Relaxed surfaces of BiAl2Sb4In3 (R3m)

Miller indices refer to the conventional cell with roughly a = 4.5 Å, c = 54.9 Å. A slab's termination, or an adsorbate's site, needn't be the most stable one. Unless it was free, the lattice is the bulk crystal's, which may come from another functional.

A (11-20) slab (10 Al, 5 Bi, 15 In and 20 Sb atoms), relaxed in r2SCAN+rVV10:
50
Lattice="7.8519 0 0 2.6173 18.5165 0 0 0 23.5266" pbc="T T F"
Sb 7.752 11.1 6.828
Sb 2.521 7.265 6.851
Sb 5.124 14.944 6.857
Bi 10.399 18.471 7.002
Sb 5.219 3.449 7.19
In 2.329 9.958 7.651
In 7.55 13.781 7.652
In 4.942 6.187 7.752
Al 4.936 17.403 7.809
Al 7.575 2.492 7.967
In 4.051 14.079 9.35
In 1.473 6.493 9.385
In 6.709 10.32 9.358
Sb 4.044 11.244 9.446
Al 9.299 17.71 9.427
Al 4.055 2.807 9.519
Sb 6.689 7.489 9.482
Sb 9.258 15.04 9.472
Bi 4.05 0.049 9.55
Sb 1.468 3.653 9.592
Bi 0.076 0.039 11.763
Al 7.948 2.815 11.763
Sb 5.34 3.62 11.763
In 5.369 6.475 11.763
Sb 2.717 7.443 11.763
In 2.749 10.28 11.763
Sb 7.938 11.218 11.763
In 7.95 14.044 11.763
Sb 5.281 14.962 11.763
Al 5.314 17.63 11.763
Sb 1.468 3.653 13.934
Bi 4.05 0.049 13.976
Al 4.055 2.807 14.007
Sb 6.689 7.489 14.044
In 1.473 6.493 14.142
Sb 4.044 11.244 14.08
Sb 9.258 15.04 14.055
Al 9.299 17.71 14.099
In 6.709 10.32 14.169
In 4.051 14.079 14.177
Al 7.575 2.492 15.559
Al 4.936 17.403 15.718
In 4.942 6.187 15.775
In 2.329 9.958 15.876
In 7.55 13.781 15.874
Sb 5.219 3.449 16.336
Bi 10.399 18.471 16.525
Sb 2.521 7.265 16.675
Sb 7.752 11.1 16.698
Sb 5.124 14.944 16.67

A (0 1 -1 20) slab (10 Al, 5 Bi, 15 In and 20 Sb atoms), relaxed in r2SCAN+rVV10 with the first 10 atoms held:
50
Lattice="4.5333 0 0 0 32.0606 0 0 0 23.7895" pbc="T T F"
Sb 0 6.326 11.765
In 2.267 11.166 11.809
Bi 0 0.006 11.895
Al 2.267 4.799 11.872
Sb 0 12.806 11.862
In 2.267 17.637 11.892
Sb 0 19.275 11.942
Al 2.267 30.486 11.927
In 2.267 24.105 11.971
Sb 0 25.746 12.025
Sb 0 19.582 6.994
Sb 0 0.423 7.119
Bi 0 6.529 7.112
Sb 0 26.047 7.06
Sb 0 12.638 7.184
In 2.267 18.164 7.798
In 2.267 24.638 7.874
In 2.267 31.075 7.932
Al 2.267 5.221 7.952
Al 2.267 11.448 8
Al 0 7.855 9.543
In 0 14.328 9.465
Al 0 1.54 9.559
Sb 2.267 9.351 9.596
Sb 2.267 16.006 9.563
In 0 20.825 9.551
In 0 27.282 9.623
Bi 2.267 3.125 9.678
Sb 2.267 22.498 9.665
Sb 2.267 28.957 9.753
Sb 2.267 3.148 13.99
Al 0 1.655 14.117
Sb 2.267 9.527 14.106
In 0 7.851 14.184
Sb 2.267 15.955 14.162
Bi 2.267 28.847 14.166
In 0 14.281 14.302
Sb 2.267 22.471 14.285
Al 0 27.252 14.252
In 0 20.793 14.368
Al 2.267 31.094 15.696
Al 2.267 24.589 15.847
In 2.267 5.199 15.897
In 2.267 11.6 15.968
In 2.267 18.051 16.001
Sb 0 0.284 16.419
Sb 0 6.587 16.741
Bi 0 25.905 16.667
Sb 0 12.987 16.832
Sb 0 19.437 16.865

A (11-23) slab (10 Al, 5 Bi, 15 In and 20 Sb atoms), relaxed in r2SCAN+rVV10 with the first 18 atoms held:
50
Lattice="7.8519 0 0 -1.3086 18.6547 0 0 0 25.3652" pbc="T T F"
Al 5.235 16.939 10.847
Bi 2.617 17.82 10.955
Al 3.926 1.894 11.289
Sb 1.309 2.682 11.386
In 1.309 5.493 11.73
Sb 6.543 6.476 11.85
In 6.543 9.27 12.192
Sb 3.926 10.25 12.312
In 3.926 13.042 12.654
Sb 1.309 14.026 12.774
Al 1.309 16.664 13.097
Bi 6.543 17.544 13.205
Al 0 1.618 13.539
Sb 5.235 2.407 13.635
In 5.235 5.218 13.98
Sb 2.617 6.201 14.1
In 2.617 8.995 14.442
Sb 0 9.974 14.562
Sb 6.189 6.977 6.98
Sb 3.637 10.757 7.367
Sb 1.071 14.512 7.867
In 0.795 6.83 8.03
In 6.063 9.616 8.1
In 3.509 13.332 8.534
Bi 6.323 17.91 8.469
Sb 5.077 2.732 8.982
Al 0.89 16.834 9.118
In 5.469 5.475 9.416
Al 7.419 1.681 9.647
Sb 2.885 6.804 9.738
In 2.712 9.692 9.843
Sb 0.008 10.537 10.014
In 0.068 13.393 10.297
Sb 5.244 14.284 10.495
In 0.05 12.776 15.012
Sb 5.25 13.745 15.031
Al 5.272 16.393 15.41
Bi 2.661 17.319 15.422
Al 4.117 1.411 15.847
Sb 1.467 2.09 15.771
In 0.79 4.812 15.761
In 6.091 8.347 16.138
In 3.479 12.257 16.63
Sb 6.122 5.473 16.711
Sb 3.649 9.497 17.04
Al 0.883 15.928 16.95
Al 7.408 0.878 17.198
Sb 1.09 13.369 17.59
Sb 5.432 2.4 17.877
Bi 6.356 16.898 17.893

A (11-26) slab (10 Al, 5 Bi, 15 In and 20 Sb atoms), relaxed in r2SCAN+rVV10 with the first 21 atoms held:
50
Lattice="7.8519 0 0 2.6173 19.0634 0 0 0 26.9964" pbc="T T F"
In 3.926 11.954 11.24
Sb 9.161 12.917 11.476
In 5.235 4.028 11.633
Sb 2.617 4.99 11.869
Al 9.161 15.498 12.108
Bi 6.543 16.36 12.319
In 2.617 7.724 12.538
Sb 7.852 8.682 12.773
Al 6.543 19.03 12.973
Sb 1.309 0.738 13.162
In 7.852 11.415 13.442
Sb 5.235 12.378 13.678
In 1.309 3.489 13.835
Sb 6.543 4.451 14.07
Al 5.235 14.959 14.31
Bi 2.617 15.821 14.52
In 6.543 7.185 14.74
Sb 3.926 8.143 14.974
Al 2.617 18.491 15.174
Sb 5.235 0.199 15.363
In 3.926 10.876 15.643
In 5.618 6.726 6.833
Sb 2.582 6.288 7.081
Sb 7.453 9.79 8.015
In 2.098 8.652 8.42
Sb 4.905 13.435 8.987
In 1.332 5.378 9.388
Sb 6.395 5.465 9.479
In 7.342 12.172 9.471
Bi 2.34 16.835 9.918
In 6.578 8.214 10.262
Al 4.717 15.612 10.435
Sb 3.914 9.231 10.522
Sb 5.033 1.258 10.885
Al 7.332 0.069 11.358
In 4.762 2.972 15.581
Sb 9.14 11.727 15.902
In 2.197 6.46 16.378
Sb 2.282 3.666 16.555
Al 9.418 14.264 16.593
Bi 6.756 15.059 16.765
Al 6.192 18.16 17.143
In 7.445 10.002 17.317
Sb 7.594 7.239 17.422
Sb 3.699 19.013 17.543
Al 4.966 13.443 18.063
Sb 4.997 10.855 18.318
Al 10.147 16.884 18.262
Sb 7.51 16.931 19.005
Bi 2.653 14.344 19.125
